Relaxed structures from a DFT study of these cases:
- an O vacancy with added 2 H near the interface of amorphous HfO2 on amorphous In2O3
- an O vacancy near the interface of amorphous HfO2 on amorphous In2O3

They can include metastable forms and reference structures, such as a clean host or a free molecule. Learned potentials proposed many of the starting structures, and made any amorphous part.

A periodic cell (H2Hf40In52O157, charge +2), relaxed in r2SCAN:
251
Lattice="11 0 0 0 11 0 0 0 26.2338" pbc="T T T"
Hf 7.697 8.154 0.219
Hf 5.59 5.471 0.317
O 9.506 7.182 0.282
O 5.808 9.483 0.258
O 10.946 4.577 0.402
In 1.789 5.677 0.539
O 3.887 6.43 0.509
O 1.034 0.845 0.563
In 9.799 0.242 0.655
O 7.69 0.899 0.752
O 2.681 3.681 0.987
O 2.764 9.686 1.117
In 5.687 0.351 1.4
In 0.718 2.912 1.407
In 4.282 8.285 1.365
O 3.743 1.285 1.595
O 6.479 7.181 1.608
O 8.645 9.387 1.645
O 9.863 1.998 1.92
In 10.724 8.331 1.875
In 7.88 2.878 2.043
O 1.506 7.225 2.041
O 5.575 4.602 2.095
In 2.091 0.158 2.46
O 6.069 2.014 2.66
In 4.179 3.075 2.688
O 0.949 4.726 2.881
O 0.191 10.162 3.05
O 8.168 4.704 3.156
O 5.591 10.183 3.236
O 1.307 1.948 3.294
In 7.479 9.25 3.315
In 6.318 6.035 3.449
O 4.288 7.466 3.367
In 10.111 5.365 3.575
In 2.361 6.432 3.734
O 9.988 7.469 3.695
In 10.243 1.478 3.966
O 8.211 2.012 4.099
O 3.485 4.527 4.134
O 7.098 7.643 4.464
O 2.661 10.572 4.502
In 6.306 0.962 4.606
In 1.581 3.592 4.62
O 4.314 2.02 4.655
In 4.233 9.056 4.817
O 10.402 3.471 4.871
O 7.887 10.457 4.947
In 0.772 9.585 5.019
O 2.242 8.05 5.205
In 8.124 3.732 5.323
O 6.316 5.079 5.395
O 1.284 5.602 5.498
In 8.888 7.572 5.579
O 10.698 0.47 5.708
O 9.181 5.552 5.664
In 4.749 3.718 5.832
In 3.196 0.875 6.138
O 5.083 10.691 6.142
O 6.663 2.451 6.238
O 1.829 2.564 6.417
O 10.336 8.876 6.454
O 4.584 7.932 6.639
In 8.975 10.556 6.678
In 10.774 4.841 6.815
In 2.613 6.727 6.898
O 4.12 5.21 7.21
In 5.964 6.358 7.176
O 7.559 7.92 7.161
In 0.324 1.607 7.544
O 4.196 2.334 7.497
O 9.791 3.139 7.634
O 1.879 10.899 7.607
In 5.689 9.385 7.854
In 6.034 1.447 7.958
O 1.499 4.992 8.079
O 7.402 10.796 8.104
O 10.119 0.104 8.409
O 1.559 7.69 8.396
O 9.821 6.011 8.462
In 0.426 9.389 8.533
In 2.94 3.628 8.553
O 7.196 5.185 8.59
O 4.721 10.953 9.033
In 8.183 7.249 9.071
O 5.953 7.723 9.12
O 1.504 2.141 9.363
In 9.026 4.039 9.367
In 0.639 6.164 9.534
In 2.707 0.35 9.595
O 9.621 8.811 9.646
O 6.497 2.31 9.776
In 8.637 10.834 10.007
O 4.067 4.332 10.094
In 6.084 4.38 10.185
O 1.435 9.919 10.395
O 10.73 4.505 10.505
O 9.383 1.81 10.631
O 6.672 10.046 10.921
In 5.52 0.838 10.973
In 0.364 2.609 11.137
O 7.961 4.286 11.228
O 7.958 7.307 11.197
In 5.724 7.955 11.186
O 3.633 7.375 11.255
O 3.537 1.156 11.37
O 0.626 7.04 11.392
O 5.82 5.836 11.749
In 9.798 8.207 11.72
In 2.074 8.569 11.847
O 1.989 4.175 11.887
In 3.748 5.375 11.95
O 9.045 10.199 12.082
In 8.32 2.562 12.358
O 6.704 1.236 12.636
In 0.296 5.298 12.683
In 7.721 5.814 12.769
O 0.896 1.417 12.855
In 2.93 2.432 12.969
O 10.263 3.544 12.979
O 4.592 3.658 13.134
In 7.169 10.239 13.128
O 5.887 8.611 13.219
O 0.296 8.983 13.197
O 9.61 6.692 13.303
In 10.372 10.847 13.525
O 3.174 9.008 13.578
O 9.183 1.516 14.037
O 7.339 3.717 14.076
O 4.079 6.057 14.183
O 1.658 3.788 14.426
O 0.966 6.336 14.449
O 3.477 1.058 14.506
O 6.77 6.18 14.615
Hf 0.159 2.568 14.658
In 2.163 10.369 14.73
Hf 5.454 4.388 14.759
Hf 4.603 8.084 14.751
O 9.06 9.25 14.825
Hf 10.566 7.748 14.919
H 6.982 10.983 14.93
O 0.463 0.478 15.253
Hf 8.037 2.397 15.543
Hf 2.497 5.471 15.49
O 9.7 3.659 15.686
O 1.106 8.764 15.736
O 5.973 2.487 16.021
O 3.702 3.875 15.975
O 6.211 8.513 15.979
O 3.852 9.814 16.045
Hf 4.67 0.777 16.054
O 9.334 6.547 16.253
O 3.364 7.214 16.303
Hf 7.213 6.899 16.479
Hf 8.296 10.06 16.531
O 9.035 0.94 16.553
O 0.86 2.443 16.679
O 5.752 5.418 16.712
Hf 9.406 4.768 17.326
O 1.743 5.093 17.334
O 10.168 9.793 17.303
O 6.293 10.946 17.299
Hf 2.321 8.564 17.358
Hf 0.077 0.718 17.489
O 3.575 1.238 17.537
O 7.98 3.302 17.465
Hf 2.535 3.157 17.64
H 6.672 0.74 17.716
O 8.017 8.446 17.801
O 1.63 10.442 17.882
Hf 6.231 4.087 18.05
O 0.729 7.494 18.121
O 7.693 5.686 18.268
O 4.434 3.385 18.559
O 10.626 4.486 18.798
O 8.222 10.674 18.811
Hf 10.093 8.557 18.921
O 1.489 1.662 19.011
O 10.056 1.604 19.062
Hf 6.518 9.722 19.136
O 3.267 9.056 19.181
Hf 2.91 0.169 19.4
Hf 1.239 5.835 19.362
O 5.881 7.857 19.358
O 2.135 3.904 19.61
O 3.18 6.254 19.568
O 5.003 10.906 19.761
O 9.061 7.204 19.958
O 6.118 4.53 20.082
Hf 0.232 2.945 20.153
Hf 7.161 6.441 20.259
O 10.434 9.948 20.28
Hf 8.905 0.649 20.433
Hf 4.087 3.679 20.525
Hf 4.027 7.666 20.52
O 7.182 1.831 20.636
O 0.48 7.499 20.582
O 3.638 1.719 20.824
O 7.079 10.186 21.067
O 0.309 4.944 21.169
O 1.925 10.736 21.189
O 8.439 5.135 21.307
O 9.571 2.513 21.367
Hf 5.598 0.81 21.547
O 5.481 6.695 21.515
Hf 0.846 9.116 21.774
Hf 7.451 3.509 21.874
Hf 9.903 6.535 21.859
O 1.088 2.481 21.986
O 3.191 4.735 21.972
O 7.799 7.59 22.029
O 2.765 8.068 22.029
O 5.36 2.875 22.152
O 9.258 0.144 22.39
O 10.005 8.537 22.649
O 4.235 10.898 22.698
Hf 2.465 1.076 22.816
Hf 8.024 9.566 22.892
Hf 1.317 4.449 23.016
O 6.444 4.806 23.198
O 0.672 6.485 23.166
Hf 10.211 1.782 23.303
Hf 6.462 6.827 23.402
O 6.748 0.353 23.507
O 8.205 2.814 23.557
Hf 4.427 4.407 23.618
O 6.142 8.85 23.652
O 0.791 0.581 23.782
O 2.977 2.829 23.806
O 1.159 9.04 23.832
O 9.241 6.278 23.907
O 10.755 3.656 23.996
O 4.541 6.445 23.963
Hf 2.609 7.315 24.012
O 2.485 5.229 24.508
Hf 5.007 10.314 24.536
Hf 10.456 7.884 24.698
O 3.118 0.442 24.843
O 8.56 9.017 24.796
O 3.511 8.916 24.93
O 9.339 1.13 25.04
Hf 7.404 1.776 25.12
In 9.374 4.722 25.308
O 6.902 6.555 25.41
O 4.968 3.874 25.5
O 5.456 1.13 25.59
O 1.255 7.357 25.599
Hf 1.767 10.107 25.568
In 3.517 2.249 25.876
O 7.791 3.624 26.206
O 10.861 9.509 26.231

A periodic cell (H2Hf40In52O157, charge +2), relaxed in r2SCAN:
251
Lattice="11 0 0 0 11 0 0 0 26.2338" pbc="T T T"
O 10.868 9.519 0.022
O 9.505 7.161 0.246
Hf 7.693 8.187 0.218
O 5.843 9.495 0.244
Hf 5.576 5.508 0.333
O 10.982 4.601 0.435
O 3.886 6.482 0.522
In 9.823 0.265 0.621
O 1.073 0.848 0.571
In 1.799 5.723 0.596
O 7.727 0.905 0.738
O 2.72 3.705 0.995
O 2.799 9.687 1.137
In 5.733 0.361 1.39
In 0.768 2.929 1.422
In 4.337 8.312 1.428
O 3.783 1.289 1.591
O 6.502 7.219 1.662
O 8.665 9.352 1.672
O 9.915 2 1.892
In 10.712 8.341 1.908
In 7.935 2.868 2.043
O 5.576 4.621 2.103
O 1.493 7.258 2.102
In 2.137 0.162 2.47
O 6.106 2.027 2.651
In 4.197 3.073 2.703
O 1.022 4.753 2.915
O 8.246 4.701 3.081
O 0.202 10.194 3.075
O 5.625 10.147 3.204
O 1.377 1.955 3.296
In 7.481 9.143 3.333
O 4.257 7.471 3.39
In 6.478 5.935 3.463
In 10.157 5.33 3.617
O 10.009 7.452 3.742
In 2.364 6.424 3.793
In 10.302 1.407 3.913
O 8.265 1.957 4.082
O 3.514 4.487 4.188
O 7.14 7.56 4.532
O 2.688 10.526 4.495
In 6.354 0.917 4.555
O 4.351 1.957 4.645
In 1.591 3.585 4.673
O 10.443 3.405 4.788
In 4.237 9.008 4.841
O 7.903 10.391 4.935
In 0.799 9.553 5.026
O 2.24 8.018 5.298
O 6.412 4.968 5.409
In 8.287 3.569 5.466
O 1.296 5.562 5.578
O 10.742 0.444 5.694
O 9.228 5.47 5.682
In 8.952 7.499 5.653
In 4.812 3.657 5.817
In 3.218 0.822 6.12
O 5.116 10.633 6.149
O 6.707 2.351 6.216
O 1.86 2.529 6.464
O 10.38 8.854 6.476
O 4.627 7.843 6.603
In 9.024 10.533 6.641
In 10.772 4.874 6.983
In 2.637 6.681 6.998
In 6.017 6.272 7.13
O 7.58 7.821 7.22
O 4.182 5.122 7.252
O 9.666 3.041 7.443
In 0.349 1.536 7.535
O 4.237 2.249 7.468
O 1.909 10.826 7.594
In 5.759 9.264 7.816
In 6.032 1.285 7.855
O 1.562 4.961 8.142
O 7.445 10.7 8.052
O 10.146 6.427 8.267
O 10.17 0.031 8.396
In 2.948 3.525 8.478
O 7.301 5.077 8.581
O 1.776 7.635 8.645
In 0.409 9.189 8.555
O 4.764 10.854 9.008
In 8.335 7.061 9.052
O 5.829 7.567 9.062
In 8.716 3.415 9.331
O 1.527 2.08 9.382
In 2.709 0.252 9.559
O 6.656 2.275 9.61
In 0.701 6.004 9.715
O 9.607 8.771 9.693
O 10.413 4.344 10.022
In 8.701 10.741 9.958
In 6.035 4.367 10.119
O 4.042 4.021 10.152
O 1.376 9.917 10.441
O 9.357 1.743 10.647
O 6.814 9.958 10.816
In 5.66 0.717 10.855
In 0.367 2.846 11.074
O 7.925 7.191 11.131
In 5.779 7.893 11.064
O 3.669 0.891 11.337
O 7.804 4.153 11.295
O 1.638 4.677 11.501
O 0.489 7.104 11.476
O 5.703 5.78 11.661
O 3.669 7.382 11.84
In 9.687 8.195 11.792
In 3.636 5.193 11.898
In 1.961 8.591 11.902
O 9.139 10.255 12.049
In 8.292 2.508 12.431
O 6.718 1.099 12.618
In 7.63 5.743 12.735
O 1.017 1.585 12.759
O 10.222 3.624 12.873
In 3.125 2.001 12.974
In 0.2 5.471 12.961
O 5.909 8.613 13.019
O 4.487 3.492 13.081
In 7.284 10.149 13.119
O 0.16 8.998 13.343
In 10.572 10.996 13.33
O 9.437 6.731 13.374
O 3.081 9.14 13.61
O 9.279 1.551 14.055
O 3.823 5.767 14.05
Hf 4.42 7.721 14.094
O 7.247 3.612 14.184
O 1.506 4.028 14.243
O 6.414 6.17 14.43
Hf 0.136 2.672 14.614
O 3.724 0.948 14.653
O 8.608 9.292 14.699
Hf 5.305 4.262 14.781
O 0.681 6.45 14.803
In 2.287 10.424 14.979
H 7.108 0.451 15.146
Hf 10.401 8.022 15.143
O 0.549 0.584 15.168
Hf 2.346 5.503 15.536
Hf 8.011 2.346 15.64
O 5.68 8.413 15.595
O 9.687 3.689 15.682
O 1.126 8.899 15.803
O 3.551 3.831 15.948
O 3.272 7.286 16.03
O 5.93 2.612 16.215
O 9.036 6.549 16.153
H 5.113 8.927 16.215
Hf 7.007 6.905 16.343
Hf 4.807 0.78 16.371
O 3.746 9.952 16.53
Hf 8.191 10.149 16.525
O 9.197 0.913 16.615
O 0.906 2.544 16.617
O 5.66 5.369 16.643
O 9.902 9.122 16.949
Hf 9.344 4.861 17.294
O 1.779 5.151 17.421
Hf 2.35 8.556 17.363
O 6.342 10.912 17.355
Hf 0.118 0.909 17.482
O 8.028 3.33 17.496
O 7.325 8.514 17.484
O 3.543 1.315 17.71
Hf 2.538 3.219 17.717
Hf 6.229 4.086 18.027
O 1.317 10.374 18.047
O 0.736 7.489 18.131
O 7.571 5.754 18.189
O 4.397 3.534 18.564
O 10.593 4.565 18.769
O 8.532 10.308 18.804
O 1.44 1.744 18.995
Hf 10.203 8.706 18.975
O 10.022 1.656 19.051
Hf 6.545 9.77 19.063
O 3.138 9.078 19.256
Hf 2.86 0.177 19.434
Hf 1.225 5.896 19.394
O 5.809 7.976 19.461
O 3.172 6.325 19.59
O 2.11 3.959 19.673
O 9.004 7.384 19.796
O 4.953 10.852 19.809
O 6.141 4.558 20.071
Hf 0.186 3.028 20.162
Hf 7.132 6.512 20.216
Hf 8.918 0.634 20.437
O 10.524 10.071 20.394
Hf 4.089 3.738 20.546
O 7.192 1.866 20.57
O 0.438 7.583 20.604
Hf 4.016 7.726 20.572
O 3.638 1.766 20.79
O 7.164 10.303 21.014
O 0.269 5.018 21.18
O 8.438 5.223 21.239
O 1.953 10.8 21.248
O 9.549 2.563 21.351
Hf 5.604 0.845 21.505
O 5.486 6.691 21.527
Hf 7.461 3.557 21.814
Hf 0.863 9.185 21.834
Hf 9.871 6.624 21.861
O 1.069 2.555 21.995
O 3.187 4.784 21.991
O 7.812 7.648 21.98
O 5.372 2.914 22.121
O 2.752 8.104 22.087
O 9.251 0.218 22.395
O 10.002 8.607 22.674
O 4.255 10.979 22.71
Hf 2.469 1.141 22.838
Hf 8.016 9.63 22.893
Hf 1.298 4.519 23.03
O 6.466 4.83 23.186
O 0.625 6.538 23.199
Hf 10.211 1.857 23.295
Hf 6.512 6.842 23.393
O 6.766 0.363 23.51
O 8.18 2.82 23.504
Hf 4.441 4.455 23.622
O 6.143 8.874 23.61
O 0.787 0.638 23.77
O 3 2.878 23.824
O 9.178 6.333 23.876
O 1.161 9.084 23.881
O 10.729 3.735 24.007
O 4.577 6.479 23.985
Hf 2.633 7.354 24.059
O 2.49 5.276 24.51
Hf 5.026 10.351 24.521
Hf 10.462 7.924 24.708
O 8.557 9.062 24.805
O 3.125 0.472 24.855
O 3.536 8.956 24.937
O 9.36 1.188 25.03
Hf 7.427 1.827 25.106
In 9.393 4.834 25.369
O 6.892 6.588 25.429
O 4.992 3.914 25.501
O 5.483 1.16 25.585
O 1.264 7.386 25.627
Hf 1.797 10.13 25.611
In 3.555 2.277 25.882
O 7.834 3.644 26.197

A periodic cell (H2Hf40In52O157, charge +2), relaxed in r2SCAN:
251
Lattice="11 0 0 0 11 0 0 0 26.2338" pbc="T T T"
O 10.869 9.519 -0.001
Hf 7.705 8.172 0.212
Hf 5.608 5.481 0.32
O 9.514 7.191 0.276
O 5.823 9.496 0.259
O 10.956 4.591 0.405
In 1.802 5.688 0.526
O 3.903 6.441 0.505
O 1.042 0.852 0.571
In 9.808 0.252 0.657
O 7.699 0.914 0.756
O 2.687 3.693 0.991
O 2.773 9.688 1.124
In 5.694 0.363 1.401
In 0.724 2.923 1.412
In 4.298 8.293 1.366
O 3.747 1.292 1.596
O 6.491 7.197 1.614
O 8.653 9.397 1.646
O 9.871 2.009 1.922
In 10.725 8.334 1.873
In 7.886 2.881 2.042
O 1.501 7.22 2.042
O 5.574 4.611 2.098
In 2.097 0.162 2.463
O 6.07 2.024 2.664
In 4.179 3.081 2.688
O 0.945 4.72 2.892
O 0.193 10.164 3.049
O 8.166 4.702 3.163
O 5.591 10.181 3.229
O 1.31 1.948 3.301
In 7.478 9.241 3.308
O 4.288 7.461 3.367
In 6.309 6.04 3.454
In 10.11 5.368 3.58
In 2.357 6.426 3.732
O 9.979 7.473 3.696
In 10.246 1.474 3.965
O 8.213 2.002 4.095
O 3.481 4.525 4.139
O 7.087 7.646 4.471
O 2.66 10.563 4.502
In 6.304 0.955 4.599
In 1.579 3.589 4.629
O 4.307 2.012 4.651
In 4.23 9.047 4.816
O 10.398 3.465 4.882
O 7.88 10.447 4.946
In 0.766 9.578 5.017
O 2.233 8.042 5.203
In 8.116 3.727 5.312
O 6.308 5.072 5.395
O 1.271 5.598 5.5
In 8.876 7.567 5.582
O 10.693 0.46 5.707
O 9.172 5.548 5.663
In 4.747 3.707 5.829
In 3.192 0.863 6.135
O 5.082 10.681 6.139
O 6.661 2.441 6.231
O 1.825 2.556 6.426
O 10.329 8.867 6.457
O 4.571 7.919 6.634
In 8.966 10.551 6.676
In 10.757 4.819 6.813
In 2.598 6.716 6.896
O 4.104 5.196 7.205
In 5.947 6.341 7.178
O 7.545 7.904 7.165
In 0.317 1.587 7.547
O 4.195 2.318 7.488
O 9.783 3.115 7.639
O 1.87 10.881 7.598
In 5.683 9.368 7.848
In 6.03 1.428 7.945
O 1.484 4.973 8.072
O 7.394 10.777 8.107
O 10.106 0.086 8.409
O 1.549 7.671 8.406
In 2.923 3.604 8.532
O 9.801 5.981 8.466
In 0.402 9.365 8.52
O 7.184 5.164 8.59
O 4.71 10.937 9.025
In 8.164 7.219 9.069
O 5.922 7.698 9.111
O 1.5 2.116 9.362
In 9.019 3.995 9.38
In 0.617 6.134 9.526
In 2.698 0.329 9.589
O 9.596 8.79 9.648
O 6.5 2.288 9.763
In 8.627 10.816 10.013
O 4.056 4.291 10.077
In 6.075 4.352 10.179
O 1.401 9.913 10.376
O 10.725 4.47 10.509
O 9.387 1.786 10.635
O 6.643 10.017 10.924
In 5.508 0.824 10.96
In 0.384 2.574 11.154
O 7.947 4.257 11.238
O 7.914 7.282 11.193
In 5.701 7.93 11.174
O 3.61 7.348 11.312
O 3.526 1.115 11.379
O 0.585 7.009 11.38
O 5.79 5.807 11.737
In 9.747 8.178 11.72
In 2.011 8.544 11.802
O 1.972 4.119 11.898
In 3.723 5.311 11.929
O 9.011 10.18 12.097
In 8.325 2.534 12.368
O 6.698 1.225 12.616
In 0.262 5.266 12.667
In 7.683 5.785 12.773
O 0.91 1.357 12.876
In 2.956 2.366 13.016
O 10.271 3.489 12.975
O 4.606 3.612 13.135
In 7.128 10.229 13.127
O 5.831 8.599 13.221
O 0.23 8.929 13.181
O 9.572 6.653 13.293
O 3.063 9.005 13.541
In 10.35 10.803 13.549
O 9.172 1.485 14.054
O 7.341 3.699 14.104
O 3.999 5.981 14.126
O 1.672 3.717 14.421
O 0.927 6.284 14.443
O 3.588 1.01 14.555
O 6.712 6.172 14.607
Hf 4.428 7.965 14.587
Hf 0.158 2.522 14.667
Hf 5.441 4.337 14.778
In 2.186 10.415 14.756
Hf 10.557 7.735 14.905
O 9.035 9.231 14.877
H 7.003 10.984 14.925
O 0.457 0.452 15.266
Hf 2.443 5.403 15.492
Hf 8.051 2.393 15.569
O 9.726 3.65 15.674
O 1.085 8.756 15.717
O 3.704 3.855 15.988
O 5.963 8.323 15.955
O 3.792 9.743 16.041
O 5.994 2.47 16.063
Hf 4.784 0.704 16.157
O 9.329 6.495 16.225
O 3.3 7.152 16.244
Hf 7.252 6.827 16.485
H 5.829 9.133 16.5
O 9.118 0.987 16.581
Hf 8.348 10.139 16.589
O 0.894 2.421 16.682
O 5.788 5.35 16.725
O 6.226 10.58 17.18
Hf 9.454 4.742 17.327
O 1.72 5.048 17.341
Hf 2.343 8.566 17.317
O 10.2 9.793 17.346
Hf 0.108 0.724 17.525
O 8.035 3.294 17.478
O 3.62 1.206 17.582
Hf 2.565 3.126 17.662
O 7.928 8.425 17.664
O 1.645 10.431 17.896
Hf 6.271 4.035 18.073
O 0.756 7.479 18.12
O 7.726 5.677 18.251
O 4.454 3.381 18.571
O 10.64 4.484 18.829
O 8.279 10.615 18.818
O 1.507 1.658 19.024
Hf 10.169 8.574 18.964
O 10.072 1.606 19.087
Hf 6.512 9.779 19.076
O 3.291 9.049 19.157
Hf 2.931 0.16 19.412
Hf 1.263 5.833 19.365
O 5.897 7.902 19.362
O 2.153 3.901 19.62
O 3.205 6.248 19.57
O 5.004 10.92 19.79
O 9.055 7.259 19.936
O 6.141 4.55 20.081
Hf 0.245 2.949 20.17
Hf 7.168 6.475 20.246
O 10.492 9.975 20.308
Hf 8.893 0.665 20.446
Hf 4.103 3.696 20.533
Hf 4.045 7.679 20.51
O 7.194 1.874 20.624
O 0.486 7.518 20.576
O 3.649 1.74 20.839
O 7.11 10.26 21.072
O 0.328 4.963 21.179
O 1.961 10.742 21.212
O 8.455 5.169 21.294
O 9.577 2.537 21.379
O 5.498 6.706 21.507
Hf 5.62 0.832 21.551
Hf 0.871 9.132 21.788
Hf 7.472 3.54 21.874
Hf 9.912 6.561 21.859
O 1.098 2.496 22.001
O 3.202 4.75 21.979
O 7.809 7.616 22.021
O 2.782 8.078 22.024
O 5.38 2.903 22.157
O 9.277 0.168 22.394
O 10.018 8.557 22.651
O 4.26 10.928 22.712
Hf 2.483 1.094 22.825
Hf 8.031 9.593 22.884
Hf 1.329 4.47 23.021
O 6.465 4.83 23.202
O 0.682 6.511 23.166
Hf 10.227 1.803 23.311
Hf 6.476 6.849 23.397
O 6.77 0.373 23.529
O 8.216 2.838 23.563
Hf 4.445 4.424 23.618
O 6.151 8.872 23.644
O 0.805 0.599 23.79
O 2.995 2.847 23.814
O 1.176 9.059 23.838
O 9.25 6.295 23.901
O 10.767 3.679 24.002
O 4.554 6.464 23.953
Hf 2.626 7.333 24.013
O 2.496 5.25 24.513
Hf 5.021 10.333 24.542
Hf 10.466 7.901 24.697
O 8.569 9.034 24.794
O 3.129 0.455 24.853
O 3.527 8.931 24.934
O 9.353 1.155 25.049
Hf 7.415 1.792 25.12
In 9.382 4.743 25.312
O 6.909 6.575 25.407
O 4.979 3.892 25.501
O 5.465 1.151 25.597
O 1.268 7.377 25.6
Hf 1.779 10.119 25.576
In 3.529 2.266 25.878
O 7.794 3.65 26.213

A periodic cell (H2Hf40In52O157), relaxed in r2SCAN:
251
Lattice="11 0 0 0 11 0 0 0 26.2338" pbc="T T T"
O 5.901 9.472 0.145
O 9.533 7.13 0.223
Hf 7.703 8.144 0.199
Hf 5.545 5.522 0.319
O 0.012 4.58 0.372
O 3.882 6.513 0.538
O 1.048 0.843 0.559
In 1.82 5.707 0.581
In 9.842 0.236 0.679
O 7.734 0.853 0.742
O 2.714 3.687 0.981
O 2.81 9.677 1.089
In 5.724 0.333 1.357
In 0.744 2.922 1.409
In 4.382 8.34 1.514
O 3.781 1.283 1.577
O 6.444 7.201 1.592
O 8.655 9.316 1.636
O 9.856 2.028 1.925
In 10.721 8.313 1.871
In 7.882 2.95 2.067
O 5.61 4.565 2.062
O 1.513 7.247 2.056
In 2.107 0.153 2.436
O 6.121 1.946 2.664
In 4.211 3.057 2.688
O 0.973 4.742 2.885
O 8.224 4.867 2.882
O 5.431 9.918 2.967
O 0.181 10.176 2.978
O 1.323 1.954 3.279
In 7.41 9.245 3.274
O 4.292 7.362 3.443
In 6.396 5.976 3.451
In 10.101 5.344 3.576
O 10.077 7.47 3.73
In 2.352 6.429 3.756
In 10.227 1.548 3.963
O 3.518 4.494 4.133
O 8.214 2.216 4.181
O 7.125 7.631 4.435
O 2.638 10.582 4.476
In 1.615 3.594 4.619
In 6.353 1.067 4.663
O 4.362 2.011 4.662
In 4.189 9.026 4.81
O 7.854 10.547 4.827
O 10.468 3.503 4.892
In 0.731 9.587 4.957
O 2.206 8.073 5.21
O 6.393 5.031 5.428
O 1.359 5.597 5.538
O 9.2 5.559 5.646
In 8.903 7.581 5.555
O 10.661 0.495 5.675
In 8.234 3.671 5.7
In 4.77 3.724 5.842
In 3.198 0.859 6.127
O 5.074 10.648 6.074
O 6.665 2.421 6.365
O 1.844 2.583 6.434
O 10.316 8.917 6.444
O 4.56 7.907 6.636
In 8.929 10.572 6.625
In 10.81 4.92 6.834
In 2.629 6.765 6.926
O 7.547 7.925 7.122
O 4.117 5.196 7.222
In 5.966 6.344 7.182
In 0.293 1.651 7.509
O 4.185 2.309 7.504
O 9.674 3.21 7.558
O 1.857 10.944 7.615
In 5.66 9.387 7.816
In 5.995 1.444 8.069
O 1.471 5.021 8.148
O 7.377 10.793 8.092
O 10.085 0.167 8.368
O 9.815 6.045 8.449
O 1.557 7.726 8.422
In 2.92 3.636 8.502
In 0.415 9.434 8.483
O 7.202 5.145 8.666
In 8.193 7.297 9.035
O 5.942 7.704 9.066
O 4.683 10.93 9.07
O 1.449 2.198 9.374
In 8.975 4.03 9.428
In 2.666 0.41 9.604
In 0.6 6.229 9.569
O 9.641 8.835 9.602
O 6.46 2.284 9.901
In 8.641 10.91 9.944
O 4.016 4.315 10.087
In 6.037 4.359 10.248
O 1.36 9.996 10.402
O 9.352 1.955 10.634
O 10.619 4.625 10.582
O 6.646 9.996 10.909
In 5.486 0.772 11.056
In 5.631 8 11.102
In 0.359 2.736 11.159
O 3.559 7.423 11.186
O 7.955 7.423 11.154
O 3.501 1.132 11.435
O 7.862 4.289 11.424
O 0.63 7.1 11.449
O 5.748 5.915 11.702
In 9.829 8.287 11.69
In 2.054 8.659 11.813
In 3.654 5.418 11.868
O 1.889 4.246 11.95
O 9.122 10.3 11.95
In 8.267 2.537 12.454
O 6.76 1.085 12.682
In 7.685 6.013 12.673
In 0.193 5.407 12.773
O 0.885 1.484 12.878
In 2.949 2.423 13.031
O 4.557 3.711 13.02
O 10.213 3.607 13.066
In 7.256 10.08 13.052
O 5.842 8.554 13.176
O 9.567 6.841 13.326
O 0.272 9.059 13.282
O 3.179 9.092 13.526
In 10.368 10.931 13.462
O 9.191 1.542 14.123
O 3.967 6.109 14.122
O 6.96 3.298 14.493
O 1.679 3.779 14.467
O 6.778 6.032 14.537
O 3.597 1.031 14.596
O 8.776 9.377 14.572
Hf 0.148 2.595 14.669
Hf 5.345 4.485 14.681
O 0.8 6.343 14.656
Hf 4.526 8.077 14.695
In 2.166 10.415 14.718
Hf 10.502 7.945 15.046
H 6.914 0.276 15.165
O 0.45 0.48 15.256
Hf 2.427 5.465 15.513
O 1.236 8.764 15.694
Hf 8.089 2.263 15.759
O 9.695 3.612 15.751
O 6.223 8.419 15.791
O 3.778 3.858 15.93
O 3.807 9.697 16.078
Hf 4.738 0.49 16.18
O 9.233 6.521 16.207
O 3.375 7.141 16.335
Hf 7.174 6.808 16.438
Hf 8.099 9.963 16.448
O 9.091 0.738 16.655
O 0.884 2.412 16.697
O 5.8 5.289 16.695
O 10.026 9.246 16.834
O 6.139 2.113 16.872
Hf 9.437 4.801 17.352
O 1.78 5.012 17.35
Hf 2.283 8.478 17.385
O 6.253 10.628 17.378
Hf 0.106 0.727 17.457
H 6.409 1.452 17.55
O 3.585 1.12 17.587
O 8.121 3.299 17.608
Hf 2.591 3.107 17.669
O 7.83 8.333 17.747
O 1.488 10.344 17.927
Hf 6.291 4.022 18.107
O 0.678 7.427 18.119
O 7.686 5.667 18.277
O 4.433 3.408 18.57
O 10.657 4.466 18.816
Hf 9.949 8.599 18.804
O 8.499 10.335 18.806
O 1.517 1.635 18.995
O 10.085 1.554 19.051
Hf 6.578 9.659 19.099
O 3.21 9.016 19.191
Hf 2.914 0.109 19.426
Hf 1.243 5.813 19.404
O 5.854 7.836 19.381
O 2.154 3.866 19.628
O 3.186 6.245 19.555
O 4.993 10.756 19.848
O 9.096 7.193 19.901
O 6.141 4.493 20.111
Hf 0.255 2.908 20.158
O 10.529 9.881 20.227
Hf 7.174 6.422 20.254
Hf 8.949 0.575 20.427
O 7.218 1.791 20.548
Hf 4.101 3.635 20.545
Hf 4.047 7.641 20.527
O 0.546 7.39 20.647
O 3.665 1.676 20.792
O 7.195 10.224 21.028
O 0.325 4.886 21.195
O 1.943 10.716 21.217
O 9.592 2.465 21.346
O 8.465 5.106 21.267
Hf 5.646 0.754 21.538
O 5.5 6.653 21.525
Hf 0.864 9.066 21.738
Hf 7.483 3.462 21.831
Hf 9.928 6.499 21.85
O 1.109 2.447 21.993
O 3.216 4.711 21.974
O 7.825 7.569 21.976
O 2.799 8.03 22.044
O 5.398 2.821 22.132
O 9.341 0.097 22.36
O 10.03 8.502 22.618
O 4.264 10.898 22.697
Hf 2.492 1.046 22.836
Hf 8.05 9.543 22.872
Hf 1.335 4.419 23.045
O 6.482 4.764 23.165
O 0.651 6.432 23.219
Hf 10.238 1.761 23.307
Hf 6.539 6.781 23.401
O 6.792 0.294 23.475
O 8.215 2.726 23.5
Hf 4.466 4.393 23.62
O 6.163 8.807 23.58
O 0.826 0.576 23.817
O 3.003 2.817 23.804
O 1.174 9.02 23.806
O 9.194 6.264 23.862
O 10.749 3.642 23.995
O 4.61 6.416 24.002
Hf 2.652 7.3 24.022
O 2.531 5.219 24.501
Hf 5.053 10.279 24.525
Hf 10.486 7.866 24.678
O 8.577 8.976 24.763
O 3.155 0.424 24.852
O 3.54 8.914 24.876
O 9.379 1.086 25.029
Hf 7.456 1.759 25.128
In 9.398 4.781 25.352
O 6.937 6.507 25.416
O 4.99 3.886 25.502
O 5.498 1.13 25.555
O 1.297 7.37 25.593
Hf 1.797 10.075 25.561
In 3.549 2.245 25.874
O 7.866 3.563 26.162
O 10.875 9.491 26.205
